Relaxed structures from a DFT study of the asymmetric 43.2° grain boundary (5 -8 4)/(-10 -2 1) (Σ35) in L12 Ni3Si

They can include metastable forms and reference structures, such as a clean host or a free molecule. Learned potentials proposed many of the starting structures, and made any amorphous part.

A form of the boundary (267 Ni and 89 Si atoms), relaxed in r2SCAN:
356
Lattice="7.746 0 0.0001 0 15.8746 0.0036 -3.0534 1.4371 30.603" pbc="T T T"
Ni 0 0 0
Ni 3.873 7.937 0
Ni 1.546 1.876 0.161
Si 5.437 9.834 0.188
Ni 3.089 3.785 0.301
Ni 7.004 11.776 0.4
Ni 4.627 5.672 0.45
Si 0.766 13.604 0.542
Ni 6.202 7.554 0.68
Ni 2.291 15.475 0.708
Si 3.856 1.505 0.803
Ni -0.029 9.465 0.82
Ni 5.446 3.425 0.953
Si 6.972 5.295 1.106
Ni 1.541 11.33 1.098
Ni 3.091 13.232 1.177
Ni 4.648 15.162 1.321
Ni 0.801 7.243 1.375
Ni 6.237 1.117 1.507
Si 2.33 9.073 1.554
Ni 0.002 3.019 1.684
Ni 1.538 4.91 1.812
Ni 3.878 10.96 1.763
Si 5.446 12.843 1.881
Ni 3.078 6.795 2.039
Ni 6.943 14.666 2.057
Si 0.776 0.746 2.195
Ni 4.658 8.694 2.206
Ni 2.312 2.642 2.33
Ni 6.211 10.612 2.374
Si 3.851 4.548 2.529
Ni 5.384 6.396 2.655
Ni 0.053 12.408 2.786
Ni 1.518 14.322 2.769
Ni 3.077 0.368 2.881
Ni 4.644 2.255 2.898
Si 6.994 8.308 2.888
Ni 6.18 4.186 3.138
Ni 0.761 10.061 3.06
Si 2.399 12.121 3.159
Ni -0.027 6.041 3.279
Ni 3.93 13.986 3.287
Si 5.389 15.906 3.561
Ni 6.955 1.892 3.737
Ni 1.607 7.893 3.713
Ni 3.149 9.751 3.842
Si 0.733 3.732 3.914
Ni 4.697 11.724 3.983
Ni 2.209 5.567 4.091
Si 3.911 7.528 4.147
Ni 6.168 13.558 4.203
Ni -0.127 15.532 4.202
Ni 1.506 1.552 4.377
Ni 5.548 9.499 4.384
Ni 3.096 3.399 4.487
Ni 4.601 5.337 4.801
Ni 6.187 7.212 4.799
Si 6.997 11.379 4.806
Si 2.205 15.107 4.803
Si 5.464 3.034 4.916
Ni 3.858 1.279 4.993
Ni 1.602 11.133 5.003
Ni 0.653 13.39 5.222
Ni 6.964 4.942 5.341
Ni 0.042 9.135 5.33
Ni 3.075 12.974 5.271
Si 0.572 6.827 5.422
Ni 4.452 14.863 5.458
Si 4.039 10.564 5.868
Ni 6.026 0.938 6.033
Ni -0.091 2.669 6.115
Ni 2.723 6.847 6.078
Si 6.601 14.644 6.193
Ni 4.635 8.294 6.268
Ni 0.783 16.155 6.304
Si 3.061 4.611 6.375
Ni 2.165 9.277 6.465
Ni 5.309 12.653 6.599
Ni 2.245 2.472 6.718
Ni 6.098 10.213 6.748
Si 3.135 0.352 6.859
Ni 4.734 3.207 6.942
Ni 0.472 11.292 6.977
Ni 1.071 5.168 7.099
Ni 6.812 6.932 7.221
Ni 2.847 11.79 7.234
Ni 4.649 5.853 7.366
Ni 2.312 14.205 7.391
Si 6.723 4.307 7.451
Ni -0.011 13.485 7.628
Ni 4.787 15.02 7.804
Si 1.15 7.299 7.935
Ni 3.278 7.923 8.165
Ni 0.094 9.284 8.225
Ni -0.701 15.808 8.197
Si 5.505 8.583 8.343
Ni 1.556 0.745 8.456
Ni 3.923 1.511 8.53
Ni 6.236 2.213 8.506
Ni 0.734 3.074 8.572
Si 2.314 10.079 8.633
Ni 4.693 10.973 8.611
Ni 3.067 3.831 8.719
Si -0.824 11.629 8.826
Si 3.86 13.14 8.986
Ni 1.557 12.426 9.073
Ni 5.394 4.487 9.177
Ni -0.008 5.325 9.247
Ni 6.117 13.808 9.349
Ni 2.347 6.002 9.39
Si 0.823 14.64 9.515
Ni 4.728 6.758 9.642
Ni 3.158 15.288 9.617
Ni -0.708 7.535 9.729
Si 5.443 16.208 9.866
Ni 1.605 8.283 9.981
Ni -0.016 1.237 10.118
Ni 3.945 9.068 10.11
Si 2.355 1.959 10.229
Ni 6.247 9.811 10.175
Ni 4.676 2.657 10.448
Ni 0.783 10.533 10.357
Ni 3.132 11.311 10.528
Si -0.753 3.391 10.571
Ni 1.551 4.092 10.695
Ni 5.426 12.024 10.76
Si 3.845 4.871 10.921
Ni -0.002 12.793 10.886
Ni 6.245 5.643 11.128
Ni 2.337 13.555 11.088
Ni 4.663 14.299 11.233
Si 0.815 6.386 11.276
Ni -0.755 15.088 11.303
Ni 3.146 7.148 11.43
Ni 1.575 15.855 11.475
Si 5.478 7.904 11.614
Ni 3.878 0.709 11.656
Ni 0.001 8.679 11.772
Si 2.36 9.439 11.945
Ni 6.198 1.467 11.954
Ni 0.796 2.234 12.146
Ni 4.688 10.157 12.105
Ni 3.111 2.983 12.272
Si -0.757 10.935 12.26
Ni 1.564 11.658 12.399
Ni 5.448 3.746 12.466
Ni 0.032 4.497 12.614
Si 3.895 12.438 12.58
Ni 2.346 5.254 12.749
Ni 6.238 13.229 12.757
Si 0.801 13.96 12.896
Ni 4.673 6.009 12.951
Ni -0.745 6.77 13.131
Ni 3.115 14.753 13.087
Si 5.438 15.459 13.243
Ni 1.576 7.528 13.267
Ni 0.025 16.171 13.404
Ni 3.898 8.274 13.459
Si 2.337 1.089 13.601
Ni 6.223 9.038 13.643
Ni 4.639 1.821 13.77
Ni 0.8 9.794 13.794
Ni 3.122 10.555 13.944
Si -0.758 2.607 13.959
Ni 1.587 3.393 14.146
Ni 5.446 11.319 14.103
Si 3.901 4.116 14.304
Ni 0.028 12.07 14.27
Ni 2.345 12.826 14.408
Ni 6.227 4.881 14.477
Si 0.799 5.625 14.642
Ni 4.667 13.586 14.6
Ni 3.108 6.368 14.796
Ni -0.751 14.335 14.806
Si 5.442 7.137 14.97
Ni 1.572 15.085 14.957
Ni 0.038 7.891 15.136
Ni 3.897 15.839 15.161
Ni -1.527 0.722 15.301
Si 2.346 8.659 15.301
Ni 0.795 1.48 15.441
Ni 4.655 9.428 15.467
Ni 3.121 2.233 15.646
Si -0.749 10.181 15.633
Ni 5.444 2.984 15.796
Ni 1.584 10.95 15.807
Ni 0.026 3.732 16.003
Si 3.894 11.693 15.961
Ni -1.535 12.437 16.126
Ni 2.348 4.492 16.194
Ni 4.665 5.249 16.333
Si 0.792 13.202 16.298
Ni -0.754 6 16.5
Ni 3.105 13.926 16.457
Si 5.451 14.711 16.643
Ni 1.571 6.764 16.658
Ni 3.892 7.525 16.809
Ni 0.054 15.497 16.832
Ni -1.53 8.281 16.96
Si 2.356 16.23 17.002
Ni 0.795 9.044 17.144
Ni 4.668 1.148 17.199
Ni 3.117 9.791 17.336
Si -0.745 1.859 17.36
Ni 1.578 2.566 17.515
Ni 5.438 10.549 17.472
Si 3.892 3.358 17.707
Ni 0.02 11.309 17.652
Ni -1.545 4.089 17.846
Ni 2.347 12.065 17.853
Si 0.798 4.881 18.023
Ni 4.661 12.821 17.988
Ni -0.755 13.572 18.137
Ni 3.129 5.661 18.204
Si 5.45 6.384 18.342
Ni 1.582 14.335 18.331
Ni 0.005 7.161 18.497
Ni 3.897 15.084 18.456
Ni -1.506 15.851 18.649
Si 2.332 7.88 18.657
Ni 4.691 8.64 18.831
Ni 0.815 16.609 18.947
Si -0.785 9.414 18.989
Ni 3.117 1.463 19.128
Ni 1.547 10.171 19.172
Ni 5.448 2.23 19.3
Si 3.878 10.933 19.326
Ni 0.03 3.02 19.37
Ni 2.356 3.763 19.515
Ni -1.552 11.676 19.474
Ni 4.695 4.525 19.717
Si 0.848 12.448 19.682
Ni -0.734 5.294 19.842
Ni 3.142 13.227 19.907
Si 5.446 13.928 20.032
Ni 1.561 6.008 20.075
Ni 3.91 6.785 20.246
Ni 0.017 14.662 20.155
Ni -1.554 7.508 20.428
Si 2.338 15.359 20.373
Ni 0.747 8.251 20.493
Ni 4.709 16.082 20.484
Ni 3.088 9.035 20.622
Si -0.75 1.11 20.736
Ni 5.4 9.783 20.873
Ni 1.534 2.03 20.986
Ni -0.035 10.561 20.961
Si 3.87 2.679 21.088
Ni 2.345 11.316 21.212
Ni -1.424 3.511 21.254
Ni 4.701 11.993 21.356
Ni -0.701 12.831 21.425
Ni 3.135 4.893 21.53
Si 0.833 4.179 21.616
Si 5.517 5.69 21.777
Ni 1.626 13.488 21.883
Ni -0.001 6.345 21.992
Si 2.379 7.24 21.97
Ni 3.959 14.245 22.031
Ni -1.543 15.106 22.097
Ni 0.77 15.807 22.072
Ni 3.137 16.574 22.147
Si -0.812 8.736 22.259
Ni 5.394 1.511 22.406
Ni 4.599 8.035 22.378
Ni 1.415 9.395 22.438
Si 3.543 10.019 22.668
Ni -0.094 2.299 22.799
Ni 4.704 3.833 22.975
Ni 2.381 3.113 23.212
Ni 0.043 11.466 23.237
Si -2.03 13.011 23.151
Ni 1.846 5.528 23.369
Ni -2.119 10.387 23.382
Ni 3.622 12.15 23.504
Ni 4.221 6.026 23.626
Ni -0.041 14.112 23.661
Si 1.558 16.967 23.744
Ni -1.405 7.106 23.855
Ni 2.448 14.847 23.885
Ni -0.617 4.665 24.003
Ni 2.528 8.041 24.138
Si 1.632 12.707 24.227
Ni 3.91 1.164 24.299
Ni 0.058 9.024 24.335
Si -1.909 2.674 24.41
Ni 1.97 10.471 24.524
Ni 4.784 14.65 24.488
Ni -1.333 16.38 24.57
Si 0.654 6.754 24.734
Ni 0.241 2.456 25.144
Si 4.121 10.492 25.181
Ni 1.618 4.345 25.331
Ni 4.65 8.184 25.273
Ni -2.271 12.377 25.262
Ni 4.04 3.928 25.381
Ni 3.091 6.186 25.6
Ni 0.834 16.04 25.61
Si -0.771 14.285 25.687
Si 2.487 2.211 25.8
Si -2.304 5.94 25.796
Ni -1.494 10.107 25.804
Ni 0.092 11.981 25.802
Ni 1.597 13.919 26.116
Ni -0.856 7.82 26.219
Ni 3.187 15.767 26.226
Ni 4.82 1.786 26.401
Ni -1.476 3.76 26.399
Si 0.781 9.79 26.455
Ni 2.484 11.752 26.512
Ni -0.004 5.594 26.62
Si 3.96 13.586 26.688
Ni 1.543 7.568 26.761
Ni 3.086 9.425 26.889
Ni -2.262 15.427 26.866
Si -0.696 1.413 27.041
Ni 0.762 3.333 27.316
Ni 4.72 11.278 27.323
Si 2.294 5.197 27.444
Ni 3.932 7.257 27.543
Ni -1.487 13.133 27.465
Si -2.301 9.011 27.715
Ni 0.049 15.064 27.705
Ni 1.616 16.95 27.722
Ni 3.175 2.997 27.833
Ni 4.639 4.911 27.816
Ni -0.692 10.923 27.948
Si 0.842 12.771 28.074
Ni -1.519 6.707 28.229
Ni 2.38 14.677 28.273
Ni 0.035 8.624 28.396
Si 3.917 16.573 28.408
Ni -2.25 2.653 28.546
Ni 1.615 10.524 28.564
Si -0.753 4.476 28.722
Ni 0.815 6.358 28.839
Ni 3.155 12.409 28.791
Ni 4.691 14.299 28.919
Si 2.362 8.245 29.049
Ni -1.545 16.202 29.096
Ni 3.892 10.075 29.228
Ni 0.045 2.156 29.282
Ni 1.601 4.086 29.426
Ni 3.152 5.988 29.504
Si -2.279 12.024 29.497
Ni -0.753 13.893 29.65
Ni 4.722 7.853 29.783
Si 0.837 15.814 29.8
Ni 2.402 1.843 29.895
Ni -1.509 9.765 29.923
Si 3.927 3.715 30.06
Ni -2.311 5.542 30.202
Ni 0.066 11.647 30.153
Ni 1.603 13.533 30.301
Si -0.744 7.485 30.415
Ni 3.147 15.442 30.442

A form of the boundary (276 Ni and 92 Si atoms), relaxed in r2SCAN:
368
Lattice="7.746 0 0.0081 0 15.8746 -0.0094 2.7742 1.5901 31.6317" pbc="T T T"
Ni 0 0 0
Ni 3.873 7.937 0
Ni 5.398 9.823 0.142
Si 1.541 1.889 0.18
Ni 6.978 11.703 0.328
Ni 3.09 3.771 0.352
Si 4.655 5.68 0.531
Ni 0.755 13.615 0.5
Ni 2.318 15.515 0.643
Ni 6.199 7.586 0.734
Ni 3.863 1.512 0.836
Si 7.747 9.452 0.817
Ni 5.431 3.393 0.986
Ni 1.542 11.381 1.042
Ni 6.935 5.289 1.201
Si 3.094 13.222 1.195
Ni 0.782 7.164 1.354
Ni 2.266 9.087 1.432
Ni 4.609 15.099 1.405
Si 6.197 1.126 1.493
Ni 7.746 3.003 1.686
Ni 3.851 10.95 1.663
Si 1.566 4.921 1.832
Ni 5.406 12.85 1.836
Ni 6.983 14.755 2.013
Ni 3.135 6.894 2.09
Si 4.673 8.703 2.231
Ni 0.818 0.734 2.251
Ni 2.339 2.656 2.405
Ni 6.191 10.576 2.359
Ni 3.929 4.557 2.496
Si 7.745 12.471 2.542
Ni 1.604 14.318 2.65
Si 3.123 0.389 2.844
Ni 5.399 6.478 2.8
Ni 7.008 8.336 2.904
Ni 4.687 2.295 3.012
Ni 0.749 10.234 3.023
Si 6.185 4.175 3.271
Ni 2.382 12.048 3.33
Ni 7.717 6.032 3.382
Si 1.554 7.903 3.524
Ni 3.884 13.906 3.531
Ni 3.045 9.639 3.612
Ni 5.458 15.86 3.558
Ni 6.948 1.83 3.703
Ni 0.708 3.81 3.839
Si 4.657 11.6 3.776
Ni 2.368 5.604 3.965
Ni 6.216 13.597 3.981
Si 7.71 15.51 4.298
Ni 1.562 1.589 4.51
Si 3.13 3.376 4.548
Ni 5.425 9.432 4.455
Ni 3.861 7.555 4.565
Ni 6.916 11.346 4.66
Ni 0.704 13.281 4.677
Ni 4.616 5.214 4.789
Ni 2.262 15.189 4.792
Si 6.309 7.262 4.86
Ni 3.921 1.122 4.964
Ni 7.914 9.084 5.099
Si 1.381 11.023 5.126
Ni 5.375 3.016 5.341
Ni 0.957 6.767 5.433
Si 4.74 14.795 5.526
Si 7.66 2.666 5.627
Ni 6.949 5.021 5.632
Ni 3.583 10.587 5.625
Ni 5.004 12.58 5.777
Ni 2.64 12.846 5.904
Ni 6.208 0.753 6.013
Ni 1.635 4.457 5.985
Si 3.048 6.289 6.291
Ni 6.866 14.181 6.27
Ni 2.298 8.493 6.504
Ni 5.27 6.62 6.722
Si 1.342 14.607 6.744
Ni 2.933 2.377 6.765
Ni 0.859 0.971 6.883
Ni 4.802 9.037 6.907
Ni 3.33 15.776 6.88
Ni 7.336 7.759 6.992
Ni 7.03 10.243 7.099
Ni 4.329 4.505 7.254
Ni 1.705 10.692 7.284
Si 5.221 2.404 7.523
Ni 7.684 3.487 7.588
Si 6.146 12.249 7.614
Ni 3.938 11.562 7.713
Ni 8.335 12.734 7.794
Ni 1.366 6.318 7.907
Si 6.822 5.566 8.045
Ni 5.184 14.359 8.031
Si 2.167 4.106 8.106
Ni 2.875 13.654 8.163
Ni 3.614 7.289 8.337
Ni 7.551 15.095 8.391
Si 5.917 8.057 8.648
Ni 0.849 8.855 8.634
Ni 6.832 1.448 8.742
Si 3.122 9.498 8.714
Ni 4.439 0.716 8.778
Ni 2.089 15.851 8.812
Ni 5.427 10.297 9.018
Ni 1.382 2.209 9.092
Ni 3.746 3.003 9.232
Ni 6.017 3.792 9.34
Si 7.732 10.924 9.266
Ni 2.181 11.712 9.419
Ni 8.341 4.594 9.663
Ni 2.982 5.371 9.741
Ni 5.261 6.093 9.728
Si 4.48 12.558 9.698
Ni 6.764 13.198 9.687
Ni 7.604 6.898 9.891
Si 1.336 13.961 9.915
Ni 3.774 14.71 10.116
Ni 2.178 7.604 10.241
Si 6.007 15.5 10.172
Ni 4.493 8.369 10.402
Ni 6.874 9.099 10.546
Ni 8.23 16.274 10.478
Si 2.963 1.187 10.593
Ni 5.341 1.876 10.743
Si 7.573 2.674 10.824
Ni 1.444 9.841 10.795
Ni 3.758 10.611 10.876
Ni 2.186 3.435 11.082
Ni 6.077 11.351 11.102
Si 4.503 4.194 11.18
Ni 8.372 12.123 11.262
Ni 6.757 5.023 11.404
Si 1.418 5.745 11.545
Ni 2.935 12.865 11.464
Ni 5.291 13.618 11.641
Ni 3.779 6.468 11.755
Ni 7.58 14.369 11.772
Si 6.057 7.208 11.867
Ni 2.163 15.151 11.893
Ni 8.347 7.937 12.083
Ni 4.497 15.897 12.11
Ni 6.804 0.772 12.34
Si 2.952 8.706 12.27
Ni 1.389 1.551 12.419
Ni 5.29 9.474 12.43
Ni 3.737 2.304 12.576
Si 7.621 10.224 12.618
Ni 6.052 3.071 12.737
Ni 2.201 10.986 12.785
Ni 8.356 3.83 12.885
Si 4.51 11.734 12.955
Ni 2.952 4.573 13.083
Ni 6.835 12.484 13.138
Ni 5.268 5.323 13.295
Si 1.395 13.264 13.301
Ni 7.596 6.075 13.449
Ni 3.714 14.018 13.464
Ni 2.177 6.829 13.598
Si 6.055 14.772 13.64
Ni 4.507 7.594 13.788
Ni 8.402 15.517 13.786
Si 2.945 16.286 13.944
Ni 6.826 8.343 13.952
Ni 5.247 1.187 14.14
Ni 1.41 9.094 14.119
Si 7.598 1.931 14.279
Ni 3.734 9.856 14.298
Ni 2.178 2.68 14.44
Ni 6.054 10.607 14.474
Si 4.502 3.437 14.614
Ni 8.387 11.361 14.641
Ni 6.827 4.175 14.786
Ni 2.958 12.124 14.817
Si 1.394 4.939 14.943
Ni 5.279 12.88 14.984
Ni 3.71 5.701 15.133
Ni 7.607 13.634 15.154
Si 6.05 6.456 15.297
Ni 2.18 14.393 15.328
Ni 8.377 7.217 15.472
Ni 4.502 15.151 15.476
Si 2.955 7.969 15.643
Ni 6.836 15.906 15.63
Ni 5.277 8.723 15.815
Ni 1.404 16.66 15.805
Ni 3.717 1.54 16
Si 7.598 9.477 15.987
Ni 6.051 2.295 16.154
Ni 2.176 10.229 16.158
Ni 8.373 3.053 16.302
Si 4.504 10.99 16.333
Ni 2.946 3.812 16.475
Ni 6.844 11.745 16.496
Ni 5.274 4.566 16.646
Si 9.159 12.507 16.687
Ni 7.595 5.322 16.813
Ni 3.726 13.271 16.843
Ni 2.166 6.085 16.989
Si 6.051 14.009 17.016
Ni 4.499 6.839 17.156
Ni 8.375 14.766 17.19
Ni 6.819 7.59 17.331
Si 2.955 15.515 17.351
Ni 9.143 8.352 17.511
Ni 5.306 16.259 17.49
Si 7.608 1.16 17.685
Ni 3.727 9.103 17.678
Ni 2.152 1.929 17.844
Ni 6.047 9.852 17.841
Si 4.498 2.674 17.99
Ni 8.376 10.617 18.031
Ni 6.84 3.428 18.166
Ni 2.957 11.371 18.181
Si 9.158 4.182 18.328
Ni 5.285 12.123 18.335
Ni 3.718 4.962 18.492
Ni 7.601 12.873 18.546
Si 6.044 5.712 18.675
Ni 2.197 13.616 18.745
Ni 8.353 6.46 18.845
Ni 4.501 14.375 18.893
Si 2.933 7.222 19.012
Ni 6.816 15.142 19.054
Ni 5.263 7.972 19.199
Ni 9.164 15.895 19.211
Ni 3.749 16.674 19.29
Si 7.601 8.74 19.36
Ni 6.057 1.549 19.52
Ni 2.206 9.509 19.547
Ni 8.39 2.295 19.737
Si 4.496 10.238 19.763
Ni 2.973 3.077 19.858
Ni 6.774 10.978 19.875
Ni 5.262 3.828 19.989
Si 9.135 11.701 20.085
Ni 7.618 4.581 20.166
Ni 3.797 12.423 20.225
Ni 2.182 5.323 20.368
Si 6.05 13.252 20.449
Ni 4.476 6.095 20.528
Ni 8.367 14.011 20.548
Ni 6.796 6.835 20.754
Ni 9.109 7.605 20.835
Si 2.981 14.772 20.805
Ni 5.212 15.57 20.887
Si 7.59 16.259 21.037
Ni 3.679 8.347 21.084
Ni 2.323 1.172 21.152
Ni 6.06 9.077 21.228
Ni 8.375 9.842 21.389
Si 4.546 1.946 21.457
Ni 6.779 2.736 21.514
Si 9.217 3.485 21.715
Ni 2.949 10.548 21.738
Ni 3.789 4.248 21.943
Si 6.073 4.888 21.931
Ni 5.292 11.353 21.902
Ni 7.571 12.075 21.888
Ni 2.213 12.852 21.966
Ni 8.372 5.734 22.21
Ni 4.537 13.654 22.289
Si 2.822 6.522 22.363
Ni 6.807 14.443 22.398
Ni 9.171 15.237 22.537
Ni 5.126 7.149 22.612
Ni 8.464 1.595 22.818
Si 7.431 7.948 22.915
Ni 3.722 15.998 22.888
Ni 6.114 16.73 22.851
Ni 9.704 8.591 22.996
Si 4.636 9.389 22.982
Ni 3.003 2.351 23.239
Ni 6.939 10.157 23.292
Ni 7.678 3.792 23.466
Si 8.386 13.34 23.523
Ni 5.369 3.087 23.599
Si 3.732 11.88 23.585
Ni 9.187 11.128 23.722
Ni 2.218 4.712 23.836
Ni 6.616 5.883 23.917
Si 4.407 5.196 24.016
Ni 2.869 13.959 24.042
Si 5.332 15.042 24.107
Ni 8.848 6.754 24.346
Ni 6.224 12.941 24.376
Ni 3.523 7.203 24.531
Ni 3.217 9.687 24.638
Ni 7.223 1.67 24.75
Ni 5.751 8.409 24.723
Ni 9.694 16.475 24.746
Si 9.211 2.838 24.886
Ni 5.283 10.826 24.907
Ni 7.62 15.069 24.864
Ni 8.255 8.953 25.126
Si 7.505 11.157 25.339
Ni 3.687 3.265 25.359
Ni 8.918 12.989 25.645
Ni 4.345 16.693 25.616
Ni 7.913 4.6 25.726
Ni 5.549 4.866 25.853
Ni 6.97 6.859 26.005
Ni 3.604 12.425 25.997
Si 2.893 14.78 26.003
Si 5.813 2.651 26.103
Ni 9.596 10.679 26.197
Ni 5.178 14.43 26.289
Si 9.172 6.423 26.503
Ni 2.639 8.362 26.531
Ni 6.632 16.324 26.666
Ni 8.291 2.257 26.837
Si 4.244 10.184 26.77
Ni 5.937 12.232 26.841
Ni 9.849 4.165 26.953
Ni 3.637 6.1 26.97
Ni 6.692 9.891 27.065
Si 7.423 14.07 27.082
Ni 8.991 15.857 27.119
Ni 5.128 8.013 27.175
Si 2.843 1.936 27.331
Ni 4.337 3.849 27.649
Ni 8.186 11.842 27.665
Ni 9.845 13.636 27.791
Si 5.896 5.846 27.854
Ni 3.605 15.616 27.926
Ni 7.508 7.807 28.018
Ni 5.096 1.586 28.072
Ni 6.669 3.54 28.099
Si 8.999 9.543 28.106
Ni 2.836 11.414 28.247
Ni 8.171 5.398 28.3
Si 4.368 13.271 28.359
Ni 9.804 7.212 28.607
Ni 5.867 15.151 28.618
Ni 3.545 9.11 28.726
Ni 5.154 10.968 28.83
Si 7.43 17.057 28.786
Ni 8.949 3.128 28.98
Si 2.808 4.975 29.088
Ni 6.624 12.889 29.134
Ni 8.214 14.79 29.224
Ni 4.363 6.87 29.27
Si 5.88 8.743 29.399
Ni 9.735 16.712 29.379
Ni 7.418 10.552 29.54
Ni 3.571 2.691 29.616
Ni 5.147 4.596 29.793
Si 8.987 12.525 29.798
Ni 2.807 14.443 29.944
Ni 6.702 6.496 29.967
Si 4.356 16.32 30.137
Ni 5.944 2.347 30.225
Ni 8.287 8.359 30.198
Ni 9.771 10.282 30.275
Si 7.459 4.224 30.435
Ni 3.618 12.157 30.429
Ni 9.011 6.065 30.587
Ni 5.122 14.053 30.644
Si 2.806 7.994 30.813
Ni 6.691 15.934 30.793
Ni 4.354 9.86 30.896
Ni 8.235 1.931 30.986
Ni 9.798 3.831 31.13
Si 5.898 11.766 31.099
Ni 3.575 5.743 31.302
Ni 7.463 13.675 31.278
Si 9.012 15.557 31.449
Ni 5.155 7.623 31.487
